Relaxed structures: K2Po

One point defect at a time was put into K2Po: K vacancy; Po vacancy. The perfect cell has 24 atoms. In each cell the atoms and the lattice relaxed.

K2Po (Fm-3m), relaxed in r2SCAN (VASP):
{"group": "Fm-3m", "cell": {"a": 8.361}, "sites": [["K", "8c", 0.25, 0.25, 0.25], ["Po", "4a", 0, 0, 0]]}

A neutral K vacancy in K2Po (Fm-3m), 24-atom cell, spin-polarized, relaxed in r2SCAN (VASP):
{"group": "F-43m", "cell": {"a": 16.73}, "sites": [["K", "4b", 0, 0, 0.5], ["K", "4c", 0.25, 0.25, 0.25], ["K", "4d", 0.25, 0.25, 0.75], ["K", "24f", 0, 0, 0.2427], ["K", "24g", 0.0021, 0.25, 0.75], ["Po", "16e", 0.1249, 0.1249, 0.6249], ["Po", "16e", 0.1286, 0.1286, 0.1286]]}

A neutral K vacancy in K2Po (Fm-3m), 24-atom cell, spin-polarized, relaxed in PBEsol (VASP):
{"group": "F-43m", "cell": {"a": 16.555}, "sites": [["K", "4b", 0, 0, 0.5], ["K", "4c", 0.25, 0.25, 0.25], ["K", "4d", 0.25, 0.25, 0.75], ["K", "24f", 0, 0, 0.2423], ["K", "24g", 0.0017, 0.25, 0.75], ["Po", "16e", 0.1249, 0.1249, 0.6249], ["Po", "16e", 0.1285, 0.1285, 0.1285]]}

A neutral Po vacancy in K2Po (Fm-3m), 24-atom cell, relaxed in r2SCAN (VASP):
{"group": "Fm-3m", "cell": {"a": 16.767}, "sites": [["K", "32f", 0.1245, 0.1245, 0.3755], ["K", "32f", 0.1263, 0.1263, 0.1263], ["Po", "4b", 0, 0, 0.5], ["Po", "24d", 0, 0.25, 0.25]]}

A neutral Po vacancy in K2Po (Fm-3m), 24-atom cell, relaxed in PBEsol (VASP):
{"group": "Fm-3m", "cell": {"a": 16.606}, "sites": [["K", "32f", 0.1244, 0.1244, 0.3756], ["K", "32f", 0.1267, 0.1267, 0.1267], ["Po", "4b", 0, 0, 0.5], ["Po", "24d", 0, 0.25, 0.25]]}
